Relaxed structures from a DFT study of diethyl disulfide adsorbed on amorphous SiO2 with 4.1 OH per nm²

They can include metastable forms and reference structures, such as a clean host or a free molecule. Learned potentials proposed many of the starting structures, and made any amorphous part.

A slab (C4H22O60S2Si29), relaxed in r2SCAN+rVV10 with the first 34 atoms held:
117
Lattice="12.0481 0 0 -0.1842 12.0409 0 0 0 32.5" pbc="T T F"
H 6.495 8.504 6
H 1.397 2.37 6.221
H 5.891 4.253 6.189
H 11.44 11.547 6.236
O 0.269 11.59 6.618
O 0.771 2.226 6.933
O 8.161 3.645 7.092
H 10.634 4.226 7.212
Si 6.606 3.958 7.436
Si 6.571 8.685 7.449
Si 0.771 0.764 7.654
O 7.192 10.182 7.744
H 2.94 4.14 7.884
Si 9.444 3.98 8.027
O 5.941 2.668 8.148
O 7.549 7.546 8.092
O 5.076 8.57 8.086
O 2.237 0.405 8.21
O 6.488 5.182 8.481
O 9.145 0.083 8.704
O 11.695 0.874 8.784
O 9.067 5.368 8.81
O 3.884 10.753 8.875
O 9.703 2.679 8.951
Si 7.654 6.183 8.968
Si 7.948 10.878 9
Si 3.326 0.06 9.346
Si 10.2 1.178 9.301
Si 4.285 9.267 9.312
O 8.806 9.659 9.647
O 2.968 8.441 9.835
O 6.863 11.426 10.101
O 5.329 9.28 10.562
O 2.308 11.819 10.685
Si 3.017 4.299 9.326
O 3.025 5.895 9.452
O 4.471 1.163 9.659
Si 5.364 2.514 9.669
O 4.381 3.744 9.99
O 1.799 3.609 10.143
O 7.324 6.419 10.537
Si 2.852 7.019 10.567
O 6.523 2.618 10.811
O 10.344 1.095 10.902
Si 9.194 9.476 11.218
O 1.403 6.786 11.263
O 11.72 3.282 11.529
O 10.673 10.014 11.512
O 4.13 7.027 11.58
Si 1.287 3.319 11.654
O 9.004 7.961 11.717
Si 7.103 11.49 11.706
O 9.032 3.184 11.762
Si 10.444 2.371 11.906
Si 4.964 8.397 11.909
O 7.958 0.86 12.048
Si 7.605 2.435 12.009
Si 7.661 7.079 11.967
Si 2.004 0.291 12.136
O 8.167 10.355 12.104
O 1.948 1.925 12.191
O 0.327 11.803 12.38
O 6.406 7.986 12.494
O 1.674 4.58 12.634
Si 1.166 6.13 12.732
O 5.856 11.318 12.724
O 3.973 9.254 12.85
Si 11.407 10.604 12.826
O 7.951 6.042 13.167
O 11.705 6.166 13.334
O 2.759 11.625 13.262
O 10.714 1.854 13.4
O 0.211 9.343 13.38
O 7.129 2.769 13.52
O 1.955 7.193 13.694
Si 3.369 10.279 13.945
O 10.349 11.263 13.885
H 4.226 3.675 14.205
H 3.774 5.391 14.222
Si 1.162 8.469 14.361
Si 5.951 11.276 14.374
Si 10.308 0.74 14.501
H 8.018 10.427 14.556
C 4.333 4.618 14.745
H 5.391 4.889 14.726
Si 8.262 6.423 14.73
O 8.752 0.987 14.849
Si 11.212 6.599 14.844
O 9.713 7.166 14.772
O 6.227 0.729 14.94
Si 7.372 1.867 14.878
O 2.283 9.505 14.878
O 7.12 10.256 14.866
O 4.563 10.688 14.937
H 7.021 8.268 15.153
O 7.116 7.333 15.389
O 0.161 7.76 15.425
S 2.207 1.99 15.564
O 8.396 5.055 15.605
H 0.031 1.336 15.714
O 11.197 0.935 15.827
O 11.172 5.303 15.825
H 9.305 4.879 15.904
H -0.048 4.823 15.984
H 7.528 3.695 16.089
O 7.197 2.779 16.179
C 3.881 4.474 16.182
S 2.168 3.852 16.399
H 2.343 11.921 16.48
H 4.536 3.809 16.744
H 3.853 5.438 16.699
C 2.545 0.861 16.965
H 4.696 1.1 16.964
H 1.697 0.907 17.65
C 3.862 1.113 17.666
H 3.848 2.075 18.179
H 4.03 0.339 18.418

A slab (C4H22O60S2Si29), relaxed in r2SCAN+rVV10 with the first 34 atoms held:
117
Lattice="12.0481 0 0 -0.1842 12.0409 0 0 0 32.5" pbc="T T F"
H 6.495 8.504 6
H 1.397 2.37 6.221
H 5.891 4.253 6.189
H 11.44 11.547 6.236
O 0.269 11.59 6.618
O 0.771 2.226 6.933
O 8.161 3.645 7.092
H 10.634 4.226 7.212
Si 6.606 3.958 7.436
Si 6.571 8.685 7.449
Si 0.771 0.764 7.654
O 7.192 10.182 7.744
H 2.94 4.14 7.884
Si 9.444 3.98 8.027
O 5.941 2.668 8.148
O 7.549 7.546 8.092
O 5.076 8.57 8.086
O 2.237 0.405 8.21
O 6.488 5.182 8.481
O 9.145 0.083 8.704
O 11.695 0.874 8.784
O 9.067 5.368 8.81
O 3.884 10.753 8.875
O 9.703 2.679 8.951
Si 7.654 6.183 8.968
Si 7.948 10.878 9
Si 3.326 0.06 9.346
Si 10.2 1.178 9.301
Si 4.285 9.267 9.312
O 8.806 9.659 9.647
O 2.968 8.441 9.835
O 6.863 11.426 10.101
O 5.329 9.28 10.562
O 2.308 11.819 10.685
Si 3.018 4.301 9.326
O 3.034 5.898 9.444
O 4.471 1.162 9.659
Si 5.365 2.513 9.669
O 4.38 3.743 9.99
O 1.799 3.623 10.151
O 7.322 6.421 10.536
Si 2.855 7.017 10.563
O 6.526 2.618 10.809
O 10.348 1.1 10.903
Si 9.194 9.476 11.217
O 1.406 6.775 11.254
O 11.721 3.288 11.539
O 10.671 10.019 11.511
O 4.133 7.023 11.576
Si 1.289 3.323 11.661
O 9.004 7.961 11.715
Si 7.104 11.489 11.705
O 9.032 3.183 11.771
Si 10.446 2.373 11.912
Si 4.963 8.395 11.906
O 7.96 0.859 12.046
Si 7.604 2.433 12.011
Si 7.66 7.08 11.965
Si 2.006 0.291 12.136
O 8.167 10.354 12.104
O 1.946 1.924 12.187
O 0.331 11.801 12.386
O 6.405 7.988 12.494
O 1.679 4.58 12.65
Si 1.163 6.132 12.728
O 5.859 11.318 12.725
O 3.965 9.254 12.839
Si 11.403 10.606 12.828
O 7.947 6.04 13.163
O 11.7 6.172 13.324
O 2.764 11.631 13.267
O 10.72 1.854 13.406
O 0.202 9.342 13.38
O 7.115 2.762 13.518
O 1.952 7.195 13.688
Si 3.368 10.275 13.94
O 10.347 11.266 13.887
Si 1.156 8.468 14.358
Si 5.955 11.272 14.375
Si 10.305 0.743 14.506
H 8.027 10.436 14.569
H 3.44 4.992 14.716
Si 8.255 6.423 14.725
O 8.746 0.991 14.846
Si 11.201 6.599 14.835
O 9.704 7.175 14.761
O 6.219 0.723 14.948
Si 7.362 1.866 14.879
O 2.278 9.505 14.873
O 7.128 10.256 14.867
O 4.57 10.668 14.93
H 7.031 8.276 15.151
O 7.106 7.336 15.377
O 0.158 7.754 15.421
S 2.194 2.175 15.546
O 8.392 5.06 15.604
O 11.18 0.925 15.843
H 0.021 1.315 15.779
C 3.552 4.879 15.795
O 11.152 5.301 15.809
H 9.304 4.883 15.895
H 4.411 4.237 15.996
H -0.06 4.827 15.976
H 7.519 3.699 16.083
H 4.521 6.768 16.089
H 3.355 0.268 16.225
O 7.185 2.784 16.175
S 2.072 4.008 16.437
H 2.776 6.821 16.378
C 3.676 6.215 16.504
C 3.131 1.191 16.767
H 4.083 1.699 16.932
H 3.849 6.082 17.572
H 1.448 0.383 17.857
C 2.374 0.926 18.05
H 2.127 1.862 18.554
H 2.989 0.33 18.727

A slab (C4H22O60S2Si29), relaxed in r2SCAN+rVV10 with the first 34 atoms held:
117
Lattice="12.0481 0 0 -0.1842 12.0409 0 0 0 32.5" pbc="T T F"
H 6.495 8.504 6
H 1.397 2.37 6.221
H 5.891 4.253 6.189
H 11.44 11.547 6.236
O 0.269 11.59 6.618
O 0.771 2.226 6.933
O 8.161 3.645 7.092
H 10.634 4.226 7.212
Si 6.606 3.958 7.436
Si 6.571 8.685 7.449
Si 0.771 0.764 7.654
O 7.192 10.182 7.744
H 2.94 4.14 7.884
Si 9.444 3.98 8.027
O 5.941 2.668 8.148
O 7.549 7.546 8.092
O 5.076 8.57 8.086
O 2.237 0.405 8.21
O 6.488 5.182 8.481
O 9.145 0.083 8.704
O 11.695 0.874 8.784
O 9.067 5.368 8.81
O 3.884 10.753 8.875
O 9.703 2.679 8.951
Si 7.654 6.183 8.968
Si 7.948 10.878 9
Si 3.326 0.06 9.346
Si 10.2 1.178 9.301
Si 4.285 9.267 9.312
O 8.806 9.659 9.647
O 2.968 8.441 9.835
O 6.863 11.426 10.101
O 5.329 9.28 10.562
O 2.308 11.819 10.685
Si 3.007 4.293 9.327
O 3.011 5.889 9.461
O 4.473 1.162 9.66
Si 5.361 2.516 9.666
O 4.372 3.741 9.992
O 1.787 3.587 10.13
O 7.331 6.416 10.541
Si 2.847 7.02 10.57
O 6.53 2.632 10.797
O 10.355 1.099 10.903
Si 9.203 9.481 11.215
O 1.402 6.791 11.271
O 10.69 10.002 11.502
O 11.732 3.278 11.57
O 4.132 7.028 11.577
Si 1.3 3.309 11.654
O 9.008 7.968 11.713
Si 7.109 11.496 11.704
O 9.045 3.186 11.773
Si 10.452 2.363 11.923
Si 4.964 8.399 11.91
O 7.963 0.871 12.03
Si 7.609 2.443 11.995
Si 7.668 7.087 11.968
Si 2.014 0.283 12.142
O 8.181 10.367 12.101
O 1.964 1.915 12.184
O 0.342 11.78 12.401
O 6.409 7.99 12.489
O 1.728 4.578 12.603
Si 1.203 6.12 12.743
O 5.867 11.334 12.728
Si 11.422 10.573 12.825
O 3.98 9.26 12.852
O 7.97 6.07 13.182
O 2.78 11.634 13.268
O 10.704 1.824 13.417
O 11.753 6.106 13.373
O 0.209 9.311 13.395
O 7.109 2.782 13.497
O 1.989 7.199 13.686
H 3.667 3.8 13.844
O 10.338 11.218 13.871
Si 3.378 10.282 13.954
H 5.769 5.103 14.144
Si 1.184 8.452 14.374
Si 5.95 11.303 14.379
Si 10.272 0.682 14.474
H 4.381 6.151 14.46
H 8.034 10.488 14.549
Si 8.286 6.492 14.737
O 8.717 0.972 14.8
C 4.056 4.039 14.833
C 4.929 5.277 14.818
O 9.766 7.174 14.765
O 6.194 0.765 14.939
Si 7.358 1.884 14.856
Si 11.249 6.568 14.868
O 2.288 9.511 14.88
O 7.143 10.31 14.873
O 4.578 10.687 14.941
H 7.113 8.405 15.136
H 4.601 3.179 15.225
O 7.186 7.467 15.369
O 0.204 7.724 15.443
S 1.463 2.7 15.571
O 8.362 5.139 15.645
O 11.176 0.732 15.813
H 5.325 5.505 15.808
S 2.627 4.333 15.933
O 11.137 5.284 15.863
H 7.533 3.743 16.038
H 11.888 4.682 15.966
H 9.264 4.958 15.96
H 1.668 0.475 16.234
H 3.26 1.237 16.154
O 7.26 2.809 16.152
H 11.283 1.58 16.254
C 2.243 1.353 16.536
C 2.219 1.559 18.034
H 2.74 2.477 18.307
H 1.196 1.618 18.409
H 2.718 0.725 18.531

A slab (C4H22O60S2Si29), relaxed in r2SCAN+rVV10 with the first 34 atoms held:
117
Lattice="12.0481 0 0 -0.1842 12.0409 0 0 0 32.5" pbc="T T F"
H 6.495 8.504 6
H 1.397 2.37 6.221
H 5.891 4.253 6.189
H 11.44 11.547 6.236
O 0.269 11.59 6.618
O 0.771 2.226 6.933
O 8.161 3.645 7.092
H 10.634 4.226 7.212
Si 6.606 3.958 7.436
Si 6.571 8.685 7.449
Si 0.771 0.764 7.654
O 7.192 10.182 7.744
H 2.94 4.14 7.884
Si 9.444 3.98 8.027
O 5.941 2.668 8.148
O 7.549 7.546 8.092
O 5.076 8.57 8.086
O 2.237 0.405 8.21
O 6.488 5.182 8.481
O 9.145 0.083 8.704
O 11.695 0.874 8.784
O 9.067 5.368 8.81
O 3.884 10.753 8.875
O 9.703 2.679 8.951
Si 7.654 6.183 8.968
Si 7.948 10.878 9
Si 3.326 0.06 9.346
Si 10.2 1.178 9.301
Si 4.285 9.267 9.312
O 8.806 9.659 9.647
O 2.968 8.441 9.835
O 6.863 11.426 10.101
O 5.329 9.28 10.562
O 2.308 11.819 10.685
Si 3.019 4.3 9.327
O 3.033 5.897 9.446
O 4.471 1.163 9.66
Si 5.366 2.513 9.67
O 4.383 3.744 9.99
O 1.802 3.619 10.156
O 7.319 6.42 10.535
Si 2.853 7.017 10.563
O 6.525 2.618 10.815
O 10.35 1.098 10.902
Si 9.194 9.473 11.216
O 1.403 6.776 11.253
O 11.723 3.285 11.541
O 10.675 10.007 11.505
O 4.13 7.026 11.578
Si 1.289 3.322 11.666
O 9.001 7.958 11.713
Si 7.107 11.489 11.706
O 9.035 3.182 11.773
Si 10.447 2.369 11.913
Si 4.961 8.397 11.907
O 7.966 0.859 12.04
Si 7.607 2.431 12.014
Si 7.656 7.08 11.965
Si 2.005 0.289 12.136
O 8.17 10.354 12.103
O 1.946 1.922 12.195
O 0.331 11.793 12.376
O 6.404 7.991 12.492
O 1.675 4.58 12.654
Si 1.158 6.132 12.725
O 5.863 11.324 12.729
O 3.964 9.258 12.839
Si 11.411 10.593 12.819
O 7.938 6.042 13.164
O 11.696 6.171 13.323
O 2.759 11.632 13.272
O 10.722 1.843 13.404
O 0.213 9.332 13.371
O 7.13 2.751 13.528
O 1.952 7.19 13.687
Si 3.365 10.275 13.943
O 10.359 11.248 13.883
Si 1.158 8.461 14.359
Si 5.956 11.273 14.378
Si 10.317 0.723 14.5
H 8.027 10.436 14.585
Si 8.244 6.439 14.725
O 9.695 7.189 14.747
O 8.755 0.95 14.835
Si 11.187 6.601 14.831
Si 7.388 1.85 14.885
O 2.28 9.498 14.876
O 7.124 10.251 14.87
O 4.567 10.675 14.93
O 6.228 0.722 14.96
H 2.971 5.243 15.085
H 7.017 8.294 15.144
O 7.097 7.356 15.373
O 0.155 7.747 15.419
S 2.196 2.243 15.584
O 8.374 5.083 15.615
O 11.194 0.912 15.834
H 0.04 1.288 15.761
O 11.107 5.308 15.806
H 9.29 4.908 15.899
H 4.784 3.8 16.033
H 11.916 4.796 16.018
H 3.55 0.414 16.094
H 7.55 3.693 16.079
O 7.265 2.763 16.187
C 3.07 5.106 16.161
H 5.173 5.506 16.243
C 4.481 4.715 16.543
H 2.752 6.033 16.649
C 3.143 1.194 16.742
S 1.79 3.912 16.695
H 3.987 1.782 17.102
H 1.494 0.003 17.479
H 4.58 4.561 17.618
C 2.307 0.619 17.866
H 1.876 1.413 18.478
H 2.748 12.037 18.51

A slab (C4H22O60S2Si29), relaxed in r2SCAN+rVV10 with the first 34 atoms held:
117
Lattice="12.0481 0 0 -0.1842 12.0409 0 0 0 32.5" pbc="T T F"
H 6.495 8.504 6
H 1.397 2.37 6.221
H 5.891 4.253 6.189
H 11.44 11.547 6.236
O 0.269 11.59 6.618
O 0.771 2.226 6.933
O 8.161 3.645 7.092
H 10.634 4.226 7.212
Si 6.606 3.958 7.436
Si 6.571 8.685 7.449
Si 0.771 0.764 7.654
O 7.192 10.182 7.744
H 2.94 4.14 7.884
Si 9.444 3.98 8.027
O 5.941 2.668 8.148
O 7.549 7.546 8.092
O 5.076 8.57 8.086
O 2.237 0.405 8.21
O 6.488 5.182 8.481
O 9.145 0.083 8.704
O 11.695 0.874 8.784
O 9.067 5.368 8.81
O 3.884 10.753 8.875
O 9.703 2.679 8.951
Si 7.654 6.183 8.968
Si 7.948 10.878 9
Si 3.326 0.06 9.346
Si 10.2 1.178 9.301
Si 4.285 9.267 9.312
O 8.806 9.659 9.647
O 2.968 8.441 9.835
O 6.863 11.426 10.101
O 5.329 9.28 10.562
O 2.308 11.819 10.685
Si 3.02 4.301 9.326
O 3.034 5.896 9.449
O 4.472 1.162 9.661
Si 5.365 2.514 9.67
O 4.382 3.743 9.991
O 1.802 3.609 10.144
O 7.322 6.422 10.536
Si 2.855 7.018 10.567
O 6.523 2.619 10.816
O 10.343 1.095 10.903
Si 9.195 9.472 11.215
O 1.407 6.77 11.257
O 11.719 3.28 11.524
O 10.679 10.003 11.495
O 4.132 7.032 11.579
Si 1.286 3.321 11.653
O 8.999 7.96 11.721
Si 7.107 11.49 11.704
O 9.035 3.182 11.778
Si 10.448 2.368 11.908
Si 4.959 8.402 11.913
O 7.962 0.861 12.046
Si 7.605 2.434 12.015
Si 7.654 7.08 11.969
Si 2.006 0.292 12.135
O 8.177 10.36 12.104
O 1.943 1.926 12.199
O 0.328 11.801 12.365
O 6.405 7.994 12.497
O 1.67 4.573 12.64
Si 1.178 6.129 12.736
O 5.863 11.32 12.724
O 3.969 9.27 12.846
Si 11.425 10.586 12.802
O 7.941 6.039 13.166
O 11.717 6.16 13.347
O 0.239 9.337 13.348
O 2.765 11.643 13.268
O 10.733 1.842 13.399
O 7.126 2.756 13.529
O 1.961 7.206 13.679
Si 3.37 10.29 13.95
O 10.363 11.23 13.874
H 4.316 2.548 14.308
Si 1.178 8.472 14.355
Si 5.96 11.265 14.374
Si 10.323 0.71 14.468
H 8.003 10.356 14.451
H 2.612 2.904 14.586
Si 8.256 6.412 14.729
O 8.773 0.963 14.831
Si 11.219 6.614 14.847
O 9.71 7.154 14.764
O 7.132 10.239 14.85
O 6.252 0.713 14.95
Si 7.396 1.85 14.881
O 2.282 9.52 14.879
O 4.571 10.689 14.937
C 3.604 2.948 15.037
S 4.089 4.704 15.142
H 7.004 8.251 15.15
O 7.124 7.325 15.405
O 0.147 7.798 15.412
O 8.402 5.044 15.602
O 11.3 0.943 15.737
H 9.305 4.88 15.919
O 11.2 5.34 15.863
H 7.526 3.685 16.085
H 0.002 4.968 16.133
H 3.442 1.13 16.166
O 7.271 2.748 16.195
C 3.662 2.186 16.344
S 2.696 5.528 16.376
H 11.271 0.324 16.467
H 4.65 2.257 16.799
H 2.915 2.569 17.041
H 5.443 6.018 17.44
C 3.45 5.449 18.042
H 4.442 7.369 17.974
C 4.683 6.322 18.16
H 3.662 4.406 18.276
H 2.645 5.789 18.701
H 5.11 6.234 19.162

A slab (C4H22O60S2Si29), relaxed in r2SCAN+rVV10 with the first 34 atoms held:
117
Lattice="12.0481 0 0 -0.1842 12.0409 0 0 0 32.5" pbc="T T F"
H 6.495 8.504 6
H 1.397 2.37 6.221
H 5.891 4.253 6.189
H 11.44 11.547 6.236
O 0.269 11.59 6.618
O 0.771 2.226 6.933
O 8.161 3.645 7.092
H 10.634 4.226 7.212
Si 6.606 3.958 7.436
Si 6.571 8.685 7.449
Si 0.771 0.764 7.654
O 7.192 10.182 7.744
H 2.94 4.14 7.884
Si 9.444 3.98 8.027
O 5.941 2.668 8.148
O 7.549 7.546 8.092
O 5.076 8.57 8.086
O 2.237 0.405 8.21
O 6.488 5.182 8.481
O 9.145 0.083 8.704
O 11.695 0.874 8.784
O 9.067 5.368 8.81
O 3.884 10.753 8.875
O 9.703 2.679 8.951
Si 7.654 6.183 8.968
Si 7.948 10.878 9
Si 3.326 0.06 9.346
Si 10.2 1.178 9.301
Si 4.285 9.267 9.312
O 8.806 9.659 9.647
O 2.968 8.441 9.835
O 6.863 11.426 10.101
O 5.329 9.28 10.562
O 2.308 11.819 10.685
Si 3.016 4.298 9.326
O 3.022 5.895 9.451
O 4.471 1.163 9.659
Si 5.364 2.514 9.669
O 4.38 3.744 9.99
O 1.798 3.607 10.142
O 7.324 6.419 10.537
Si 2.851 7.019 10.566
O 6.522 2.617 10.813
O 10.345 1.096 10.902
Si 9.194 9.477 11.218
O 1.401 6.788 11.26
O 11.718 3.284 11.529
O 10.672 10.016 11.513
O 4.132 7.024 11.576
Si 1.285 3.32 11.653
O 9.004 7.961 11.716
Si 7.103 11.49 11.706
O 9.03 3.184 11.764
Si 10.443 2.372 11.907
Si 4.964 8.394 11.907
O 7.961 0.859 12.046
Si 7.604 2.432 12.011
Si 7.662 7.079 11.967
Si 2.005 0.291 12.136
O 8.166 10.354 12.104
O 1.945 1.925 12.19
O 0.329 11.802 12.384
O 6.405 7.984 12.494
O 1.671 4.582 12.63
Si 1.163 6.132 12.729
O 5.858 11.322 12.727
O 3.969 9.252 12.844
Si 11.405 10.605 12.829
O 7.953 6.042 13.167
O 11.702 6.169 13.331
O 2.762 11.625 13.262
O 10.714 1.856 13.401
O 0.206 9.343 13.385
O 7.126 2.762 13.521
O 1.953 7.193 13.693
Si 3.37 10.276 13.941
O 10.349 11.266 13.888
H 4.232 3.727 14.11
H 3.818 5.452 14.146
Si 1.161 8.468 14.363
Si 5.952 11.276 14.377
Si 10.308 0.743 14.503
H 5.433 4.912 14.617
H 8.024 10.439 14.576
C 4.37 4.663 14.654
Si 8.261 6.423 14.73
Si 11.211 6.599 14.842
O 9.712 7.168 14.774
O 8.75 0.987 14.852
Si 7.368 1.865 14.883
O 2.283 9.505 14.877
O 7.123 10.258 14.869
O 4.566 10.678 14.933
O 6.221 0.728 14.95
H 7.019 8.267 15.155
O 7.113 7.331 15.387
O 0.161 7.757 15.426
S 2.262 2.043 15.55
O 8.396 5.055 15.604
H 0.036 1.317 15.747
O 11.192 0.938 15.833
O 11.169 5.3 15.819
H 9.305 4.875 15.898
H -0.052 4.821 15.976
H 7.529 3.699 16.085
C 3.938 4.522 16.097
O 7.196 2.784 16.179
H 3.074 0.041 16.426
S 2.225 3.92 16.351
H 4.592 3.844 16.648
H 3.941 5.482 16.62
C 2.926 1.013 16.906
H 3.917 1.398 17.149
H 1.063 0.461 17.856
C 2.02 0.915 18.115
H 1.832 1.902 18.539
H 2.494 0.302 18.884
